Relaxed surfaces of HfMoN (P4/nmm)

Miller indices refer to the conventional cell with roughly a = 3.2 Å, c = 7.8 Å. A slab's termination, or an adsorbate's site, needn't be the most stable one. Unless it was free, the lattice is the bulk crystal's, which may come from another functional.

A (001) slab (2 Hf, 2 Mo and 2 N atoms), relaxed in r2SCAN:
6
Lattice="3.1782 0 0 0 3.1782 0 0 0 20.7789" pbc="T T F"
N 0.795 0.795 7.481
Hf 2.384 2.384 7.786
Mo 0.795 0.795 9.722
Mo 2.384 2.384 11.057
Hf 0.795 0.795 12.993
N 2.384 2.384 13.298

A (001) slab with H added as an adsorbate (1 H, 8 Hf, 8 Mo and 8 N atoms), relaxed in r2SCAN with the first 12 atoms held:
25
Lattice="6.3564 0 0 0 6.3564 0 0 0 20.7789" pbc="T T F"
N 0.795 0.795 6.231
N 3.973 0.795 6.231
N 0.795 3.973 6.231
N 3.973 3.973 6.231
Hf 2.384 2.384 6.536
Hf 5.562 2.384 6.536
Hf 2.384 5.562 6.536
Hf 5.562 5.562 6.536
Mo 0.795 0.795 8.472
Mo 3.973 0.795 8.472
Mo 0.795 3.973 8.472
Mo 3.973 3.973 8.472
Mo 2.38 2.38 9.794
Mo 5.566 2.38 9.794
Mo 2.38 5.566 9.794
Mo 5.566 5.566 9.794
Hf 3.973 0.795 11.747
Hf 0.795 3.973 11.747
Hf 3.973 3.973 11.721
N 2.39 2.39 12.013
N 5.555 2.39 12.013
N 2.39 5.555 12.013
N 5.555 5.555 12.013
Hf 0.795 0.795 12.072
H 0.795 0.795 13.937

A (001) slab with H added as an adsorbate (1 H, 8 Hf, 8 Mo and 8 N atoms), relaxed in r2SCAN with the first 12 atoms held:
25
Lattice="6.3564 0 0 0 6.3564 0 0 0 20.7789" pbc="T T F"
N 0.795 0.795 6.231
N 3.973 0.795 6.231
N 0.795 3.973 6.231
N 3.973 3.973 6.231
Hf 2.384 2.384 6.536
Hf 5.562 2.384 6.536
Hf 2.384 5.562 6.536
Hf 5.562 5.562 6.536
Mo 0.795 0.795 8.472
Mo 3.973 0.795 8.472
Mo 0.795 3.973 8.472
Mo 3.973 3.973 8.472
Mo 2.383 2.384 9.816
Mo 2.383 5.562 9.774
Mo 5.561 5.562 9.816
Mo 5.562 2.384 9.863
Hf 0.822 0.765 11.712
Hf 3.942 0.765 11.713
Hf 0.822 4.003 11.712
Hf 3.942 4.002 11.713
N 2.381 5.562 12.008
N 2.38 2.384 12.07
N 5.56 5.562 12.071
N 5.557 2.384 12.254
H 5.573 2.384 13.277

A (001) slab with N added as an adsorbate (8 Hf, 8 Mo and 9 N atoms), relaxed in r2SCAN with the first 12 atoms held:
25
Lattice="6.3564 0 0 0 6.3564 0 0 0 20.7789" pbc="T T F"
N 0.795 0.795 6.231
N 3.973 0.795 6.231
N 0.795 3.973 6.231
N 3.973 3.973 6.231
Hf 2.384 2.384 6.536
Hf 5.562 2.384 6.536
Hf 2.384 5.562 6.536
Hf 5.562 5.562 6.536
Mo 0.795 0.795 8.472
Mo 3.973 0.795 8.472
Mo 0.795 3.973 8.472
Mo 3.973 3.973 8.472
Mo 2.356 2.384 9.825
Mo 5.572 2.384 9.786
Mo 2.389 5.562 9.806
Mo 5.554 5.562 9.778
Hf 4.001 0.767 11.705
Hf 4.001 4 11.705
Hf 0.791 0.803 11.879
N 5.431 2.384 11.933
Hf 0.791 3.964 11.879
N 5.587 5.562 12.028
N 2.541 2.384 12.063
N 2.37 5.562 12.064
N 1.49 2.384 13.061

A (001) slab with N added as an adsorbate (8 Hf, 8 Mo and 9 N atoms), relaxed in r2SCAN with the first 12 atoms held:
25
Lattice="6.3564 0 0 0 6.3564 0 0 0 20.7789" pbc="T T F"
N 0.795 0.795 6.231
N 3.973 0.795 6.231
N 0.795 3.973 6.231
N 3.973 3.973 6.231
Hf 2.384 2.384 6.536
Hf 5.562 2.384 6.536
Hf 2.384 5.562 6.536
Hf 5.562 5.562 6.536
Mo 0.795 0.795 8.472
Mo 3.973 0.795 8.472
Mo 0.795 3.973 8.472
Mo 3.973 3.973 8.472
Mo 2.368 2.368 9.763
Mo 5.564 2.385 9.807
Mo 2.385 5.564 9.807
Mo 5.561 5.561 9.811
Hf 4.042 4.042 11.678
Hf 3.975 0.789 11.833
N 2.51 2.51 11.813
Hf 0.789 3.975 11.833
Hf 0.776 0.776 11.866
N 5.531 2.404 12.027
N 2.404 5.531 12.027
N 5.608 5.608 12.096
N 2.024 2.024 13.037

A (001) slab (8 Hf, 8 Mo and 8 N atoms), relaxed in HSE06+D4 with the first 12 atoms held:
24
Lattice="6.3564 0 0 0 6.3564 0 0 0 20.7789" pbc="T T F"
N 0.795 0.795 6.231
N 3.973 0.795 6.231
N 0.795 3.973 6.231
N 3.973 3.973 6.231
Hf 2.384 2.384 6.536
Hf 5.562 2.384 6.536
Hf 2.384 5.562 6.536
Hf 5.562 5.562 6.536
Mo 0.795 0.795 8.472
Mo 3.973 0.795 8.472
Mo 0.795 3.973 8.472
Mo 3.973 3.973 8.472
Mo 2.384 2.384 9.765
Mo 5.562 2.384 9.765
Mo 2.384 5.562 9.765
Mo 5.562 5.562 9.765
Hf 0.795 0.795 11.701
Hf 3.973 0.795 11.701
Hf 0.795 3.973 11.701
Hf 3.973 3.973 11.701
N 2.384 2.384 11.986
N 5.562 2.384 11.986
N 2.384 5.562 11.986
N 5.562 5.562 11.986

A (001) slab with H added as an adsorbate (1 H, 8 Hf, 8 Mo and 8 N atoms), relaxed in HSE06+D4 with the first 12 atoms held:
25
Lattice="6.3564 0 0 0 6.3564 0 0 0 20.7789" pbc="T T F"
N 0.795 0.795 6.231
N 3.973 0.795 6.231
N 0.795 3.973 6.231
N 3.973 3.973 6.231
Hf 2.384 2.384 6.536
Hf 5.562 2.384 6.536
Hf 2.384 5.562 6.536
Hf 5.562 5.562 6.536
Mo 0.795 0.795 8.472
Mo 3.973 0.795 8.472
Mo 0.795 3.973 8.472
Mo 3.973 3.973 8.472
Mo 2.385 2.385 9.75
Mo 5.561 2.385 9.75
Mo 2.385 5.561 9.75
Mo 5.561 5.561 9.75
Hf 3.973 0.795 11.713
Hf 0.795 3.973 11.713
Hf 3.973 3.973 11.687
Hf 0.795 0.795 11.983
N 2.392 2.392 11.954
N 5.553 2.392 11.954
N 2.392 5.553 11.954
N 5.553 5.553 11.954
H 0.795 0.795 13.856

A (001) slab with N added as an adsorbate (8 Hf, 8 Mo and 9 N atoms), relaxed in HSE06+D4 with the first 12 atoms held:
25
Lattice="6.3564 0 0 0 6.3564 0 0 0 20.7789" pbc="T T F"
N 0.795 0.795 6.231
N 3.973 0.795 6.231
N 0.795 3.973 6.231
N 3.973 3.973 6.231
Hf 2.384 2.384 6.536
Hf 5.562 2.384 6.536
Hf 2.384 5.562 6.536
Hf 5.562 5.562 6.536
Mo 0.795 0.795 8.472
Mo 3.973 0.795 8.472
Mo 0.795 3.973 8.472
Mo 3.973 3.973 8.472
Mo 5.565 2.384 9.743
Mo 5.547 5.562 9.742
Mo 2.36 2.384 9.778
Mo 2.394 5.562 9.764
Hf 4.005 0.769 11.668
Hf 4.005 3.998 11.668
Hf 0.795 0.805 11.831
Hf 0.795 3.962 11.831
N 5.433 2.384 11.873
N 2.532 2.384 11.987
N 2.375 5.562 12.002
N 5.588 5.562 11.976
N 1.494 2.384 12.994

A (001) slab (4 Hf, 4 Mo and 4 N atoms), relaxed in RPBE:
12
Lattice="3.2148 0 0 0 3.2148 0 0 0 28.6342" pbc="T T F"
N 0.804 0.804 7.46
Hf 2.411 2.411 7.773
Mo 0.804 0.804 9.717
Mo 2.411 2.411 11.058
Hf 0.804 0.804 13.089
N 2.411 2.411 13.282
N 0.804 0.804 15.353
Hf 2.411 2.411 15.545
Mo 0.804 0.804 17.576
Mo 2.411 2.411 18.917
Hf 0.804 0.804 20.861
N 2.411 2.411 21.174

A (001) slab with H added as an adsorbate (1 H, 16 Hf, 16 Mo and 16 N atoms), relaxed in RPBE with the first 24 atoms held:
49
Lattice="6.4297 0 0 0 6.4297 0 0 0 28.6342" pbc="T T F"
N 0.804 0.804 6.21
N 4.019 0.804 6.21
N 0.804 4.019 6.21
N 4.019 4.019 6.21
Hf 2.411 2.411 6.523
Hf 5.626 2.411 6.523
Hf 2.411 5.626 6.523
Hf 5.626 5.626 6.523
Mo 0.804 0.804 8.467
Mo 4.019 0.804 8.467
Mo 0.804 4.019 8.467
Mo 4.019 4.019 8.467
Mo 2.411 2.411 9.808
Mo 5.626 2.411 9.808
Mo 2.411 5.626 9.808
Mo 5.626 5.626 9.808
Hf 0.804 0.804 11.839
Hf 4.019 0.804 11.839
Hf 0.804 4.019 11.839
Hf 4.019 4.019 11.839
N 2.411 2.411 12.032
N 5.626 2.411 12.032
N 2.411 5.626 12.032
N 5.626 5.626 12.032
N 0.804 0.804 14.11
N 4.019 0.804 14.103
N 0.804 4.019 14.103
N 4.019 4.019 14.101
Hf 2.413 2.413 14.297
Hf 5.624 2.413 14.297
Hf 2.413 5.624 14.297
Hf 5.624 5.624 14.297
Mo 0.804 0.804 16.335
Mo 4.019 0.804 16.333
Mo 0.804 4.019 16.333
Mo 4.019 4.019 16.334
Mo 2.408 2.408 17.655
Mo 5.629 2.408 17.655
Mo 2.408 5.629 17.655
Mo 5.629 5.629 17.655
Hf 4.019 0.804 19.623
Hf 0.804 4.019 19.623
Hf 4.019 4.019 19.6
Hf 0.804 0.804 19.923
N 2.421 2.421 19.887
N 5.616 2.421 19.887
N 2.421 5.616 19.887
N 5.616 5.616 19.887
H 0.804 0.804 21.809

A (001) slab with H added as an adsorbate (1 H, 16 Hf, 16 Mo and 16 N atoms), relaxed in RPBE with the first 24 atoms held:
49
Lattice="6.4297 0 0 0 6.4297 0 0 0 28.6342" pbc="T T F"
N 0.804 0.804 6.21
N 4.019 0.804 6.21
N 0.804 4.019 6.21
N 4.019 4.019 6.21
Hf 2.411 2.411 6.523
Hf 5.626 2.411 6.523
Hf 2.411 5.626 6.523
Hf 5.626 5.626 6.523
Mo 0.804 0.804 8.467
Mo 4.019 0.804 8.467
Mo 0.804 4.019 8.467
Mo 4.019 4.019 8.467
Mo 2.411 2.411 9.808
Mo 5.626 2.411 9.808
Mo 2.411 5.626 9.808
Mo 5.626 5.626 9.808
Hf 0.804 0.804 11.839
Hf 4.019 0.804 11.839
Hf 0.804 4.019 11.839
Hf 4.019 4.019 11.839
N 2.411 2.411 12.032
N 5.626 2.411 12.032
N 2.411 5.626 12.032
N 5.626 5.626 12.032
N 0.803 0.804 14.1
N 4.017 0.804 14.1
N 0.803 4.018 14.1
N 4.017 4.018 14.1
Hf 2.41 2.411 14.296
Hf 5.625 2.411 14.299
Hf 2.41 5.626 14.299
Hf 5.624 5.626 14.304
Mo 0.793 0.793 16.321
Mo 4.028 0.794 16.321
Mo 0.793 4.029 16.321
Mo 4.028 4.028 16.321
Mo 2.41 2.411 17.633
Mo 5.626 2.411 17.68
Mo 2.411 5.626 17.68
Mo 5.625 5.626 17.732
Hf 0.834 0.834 19.585
Hf 3.986 0.836 19.581
Hf 0.834 3.988 19.585
Hf 3.986 3.986 19.581
N 2.411 2.411 19.887
N 5.625 2.411 19.949
N 2.412 5.626 19.95
N 5.633 5.626 20.148
H 5.589 5.626 21.177

A (001) slab with N added as an adsorbate (16 Hf, 16 Mo and 17 N atoms), relaxed in RPBE with the first 24 atoms held:
49
Lattice="6.4297 0 0 0 6.4297 0 0 0 28.6342" pbc="T T F"
N 0.804 0.804 6.21
N 4.019 0.804 6.21
N 0.804 4.019 6.21
N 4.019 4.019 6.21
Hf 2.411 2.411 6.523
Hf 5.626 2.411 6.523
Hf 2.411 5.626 6.523
Hf 5.626 5.626 6.523
Mo 0.804 0.804 8.467
Mo 4.019 0.804 8.467
Mo 0.804 4.019 8.467
Mo 4.019 4.019 8.467
Mo 2.411 2.411 9.808
Mo 5.626 2.411 9.808
Mo 2.411 5.626 9.808
Mo 5.626 5.626 9.808
Hf 0.804 0.804 11.839
Hf 4.019 0.804 11.839
Hf 0.804 4.019 11.839
Hf 4.019 4.019 11.839
N 2.411 2.411 12.032
N 5.626 2.411 12.032
N 2.411 5.626 12.032
N 5.626 5.626 12.032
N 0.804 0.804 14.109
N 4.018 0.804 14.109
N 0.804 4.018 14.098
N 4.018 4.018 14.098
Hf 2.411 2.414 14.3
Hf 5.626 2.415 14.297
Hf 2.411 5.624 14.298
Hf 5.626 5.623 14.299
Mo 0.802 0.814 16.335
Mo 4.02 0.814 16.335
Mo 0.796 4.016 16.325
Mo 4.026 4.016 16.325
Mo 2.411 5.637 17.641
Mo 5.626 5.619 17.634
Mo 2.411 2.394 17.687
Mo 5.626 2.421 17.668
Hf 0.778 4.053 19.58
Hf 4.044 4.053 19.58
Hf 0.812 0.805 19.739
Hf 4.01 0.805 19.739
N 2.411 5.498 19.8
N 5.626 2.403 19.941
N 5.626 5.65 19.898
N 2.411 2.58 19.975
N 2.411 1.495 20.948

A (001) slab with N added as an adsorbate (16 Hf, 16 Mo and 17 N atoms), relaxed in RPBE with the first 24 atoms held:
49
Lattice="6.4297 0 0 0 6.4297 0 0 0 28.6342" pbc="T T F"
N 0.804 0.804 6.21
N 4.019 0.804 6.21
N 0.804 4.019 6.21
N 4.019 4.019 6.21
Hf 2.411 2.411 6.523
Hf 5.626 2.411 6.523
Hf 2.411 5.626 6.523
Hf 5.626 5.626 6.523
Mo 0.804 0.804 8.467
Mo 4.019 0.804 8.467
Mo 0.804 4.019 8.467
Mo 4.019 4.019 8.467
Mo 2.411 2.411 9.808
Mo 5.626 2.411 9.808
Mo 2.411 5.626 9.808
Mo 5.626 5.626 9.808
Hf 0.804 0.804 11.839
Hf 4.019 0.804 11.839
Hf 0.804 4.019 11.839
Hf 4.019 4.019 11.839
N 2.411 2.411 12.032
N 5.626 2.411 12.032
N 2.411 5.626 12.032
N 5.626 5.626 12.032
N 0.806 0.806 14.109
N 4.018 0.805 14.106
N 0.805 4.018 14.106
N 4.021 4.021 14.095
Hf 2.413 2.413 14.295
Hf 5.624 2.413 14.299
Hf 2.413 5.624 14.299
Hf 5.623 5.623 14.301
Mo 0.8 0.8 16.331
Mo 4.022 0.799 16.332
Mo 0.799 4.022 16.332
Mo 4.02 4.02 16.318
Mo 2.393 2.393 17.64
Mo 5.623 2.409 17.662
Mo 2.409 5.623 17.662
Mo 5.623 5.623 17.662
Hf 4.087 4.087 19.548
Hf 0.784 0.784 19.726
Hf 4.022 0.805 19.683
Hf 0.805 4.022 19.683
N 2.559 2.559 19.75
N 5.6 2.434 19.892
N 2.434 5.6 19.892
N 5.67 5.67 19.95
N 2.021 2.021 20.946

A (001) slab with H2O added as an adsorbate (2 H, 16 Hf, 16 Mo, 16 N and 1 O atoms), relaxed in r2SCAN with the first 24 atoms held:
51
Lattice="6.3564 0 0 0 6.3564 0 0 0 28.5859" pbc="T T F"
N 0.795 0.795 6.231
N 3.973 0.795 6.231
N 0.795 3.973 6.231
N 3.973 3.973 6.231
Hf 2.384 2.384 6.538
Hf 5.562 2.384 6.538
Hf 2.384 5.562 6.538
Hf 5.562 5.562 6.538
Mo 0.795 0.795 8.472
Mo 3.973 0.795 8.472
Mo 0.795 3.973 8.472
Mo 3.973 3.973 8.472
Mo 2.384 2.384 9.807
Mo 5.562 2.384 9.807
Mo 2.384 5.562 9.807
Mo 5.562 5.562 9.807
Hf 0.795 0.795 11.813
Hf 3.973 0.795 11.813
Hf 0.795 3.973 11.813
Hf 3.973 3.973 11.813
N 2.384 2.384 12.027
N 5.562 2.384 12.027
N 2.384 5.562 12.027
N 5.562 5.562 12.027
N 0.795 0.795 14.057
N 3.973 0.795 14.057
N 0.795 3.973 14.057
N 3.973 3.973 14.058
Hf 2.384 2.384 14.276
Hf 5.562 2.384 14.276
Hf 2.384 5.563 14.275
Hf 5.562 5.563 14.275
Mo 0.795 0.798 16.281
Mo 3.973 0.797 16.281
Mo 0.795 3.971 16.279
Mo 3.973 3.971 16.281
Mo 2.382 2.386 17.63
Mo 5.563 2.386 17.63
Mo 2.383 5.562 17.613
Mo 5.563 5.562 17.613
Hf 0.795 0.789 19.532
Hf 3.973 0.792 19.546
Hf 3.973 3.976 19.532
Hf 0.795 3.986 19.609
N 2.389 5.567 19.85
N 5.556 5.567 19.85
N 2.39 2.378 19.886
N 5.555 2.378 19.886
H 0.029 3.081 21.963
H 1.56 3.081 21.963
O 0.795 3.677 21.996

A (001) slab with H2O added as an adsorbate (2 H, 16 Hf, 16 Mo, 16 N and 1 O atoms), relaxed in r2SCAN with the first 24 atoms held:
51
Lattice="6.3564 0 0 0 6.3564 0 0 0 28.5859" pbc="T T F"
N 0.795 0.795 6.231
N 3.973 0.795 6.231
N 0.795 3.973 6.231
N 3.973 3.973 6.231
Hf 2.384 2.384 6.538
Hf 5.562 2.384 6.538
Hf 2.384 5.562 6.538
Hf 5.562 5.562 6.538
Mo 0.795 0.795 8.472
Mo 3.973 0.795 8.472
Mo 0.795 3.973 8.472
Mo 3.973 3.973 8.472
Mo 2.384 2.384 9.807
Mo 5.562 2.384 9.807
Mo 2.384 5.562 9.807
Mo 5.562 5.562 9.807
Hf 0.795 0.795 11.813
Hf 3.973 0.795 11.813
Hf 0.795 3.973 11.813
Hf 3.973 3.973 11.813
N 2.384 2.384 12.027
N 5.562 2.384 12.027
N 2.384 5.562 12.027
N 5.562 5.562 12.027
N 0.795 0.797 14.056
N 3.973 0.797 14.056
N 0.795 3.975 14.057
N 3.973 3.975 14.057
Hf 2.384 2.386 14.275
Hf 5.562 2.386 14.276
Hf 2.384 5.564 14.274
Hf 5.562 5.564 14.275
Mo 0.793 0.798 16.279
Mo 3.974 0.798 16.279
Mo 0.794 3.974 16.28
Mo 3.973 3.974 16.28
Mo 2.384 2.386 17.618
Mo 5.562 2.388 17.627
Mo 2.384 5.564 17.611
Mo 5.562 5.563 17.62
Hf 0.793 0.795 19.546
Hf 3.975 0.795 19.546
Hf 0.798 3.978 19.559
Hf 3.97 3.978 19.559
N 2.384 5.569 19.837
N 2.384 2.381 19.86
N 5.562 2.386 19.88
N 5.562 5.564 19.859
H 1.634 2.935 22.651
H 3.133 2.935 22.651
O 2.384 3.484 22.902

A (001) slab with NH3 added as an adsorbate (3 H, 16 Hf, 16 Mo and 17 N atoms), relaxed in r2SCAN with the first 24 atoms held:
52
Lattice="6.3564 0 0 0 6.3564 0 0 0 28.5859" pbc="T T F"
N 0.795 0.795 6.231
N 3.973 0.795 6.231
N 0.795 3.973 6.231
N 3.973 3.973 6.231
Hf 2.384 2.384 6.538
Hf 5.562 2.384 6.538
Hf 2.384 5.562 6.538
Hf 5.562 5.562 6.538
Mo 0.795 0.795 8.472
Mo 3.973 0.795 8.472
Mo 0.795 3.973 8.472
Mo 3.973 3.973 8.472
Mo 2.384 2.384 9.807
Mo 5.562 2.384 9.807
Mo 2.384 5.562 9.807
Mo 5.562 5.562 9.807
Hf 0.795 0.795 11.813
Hf 3.973 0.795 11.813
Hf 0.795 3.973 11.813
Hf 3.973 3.973 11.813
N 2.384 2.384 12.027
N 5.562 2.384 12.027
N 2.384 5.562 12.027
N 5.562 5.562 12.027
N 0.795 0.794 14.058
N 3.973 0.794 14.057
N 0.795 3.973 14.056
N 3.973 3.973 14.058
Hf 2.384 2.383 14.276
Hf 5.561 2.383 14.276
Hf 2.384 5.562 14.276
Hf 5.561 5.562 14.276
Mo 0.794 0.794 16.281
Mo 3.972 0.794 16.281
Mo 0.795 3.971 16.279
Mo 3.972 3.972 16.281
Mo 2.382 2.384 17.621
Mo 5.563 2.384 17.621
Mo 2.381 5.559 17.621
Mo 5.563 5.559 17.62
Hf 0.793 0.793 19.525
Hf 3.974 0.791 19.539
Hf 3.973 3.973 19.526
Hf 0.794 3.972 19.632
N 2.39 2.374 19.87
N 5.554 2.375 19.87
N 2.391 5.567 19.871
N 5.553 5.568 19.871
N 0.848 3.914 22.029
H 1.564 3.238 22.272
H 6.317 3.608 22.408
H 1.095 4.812 22.426
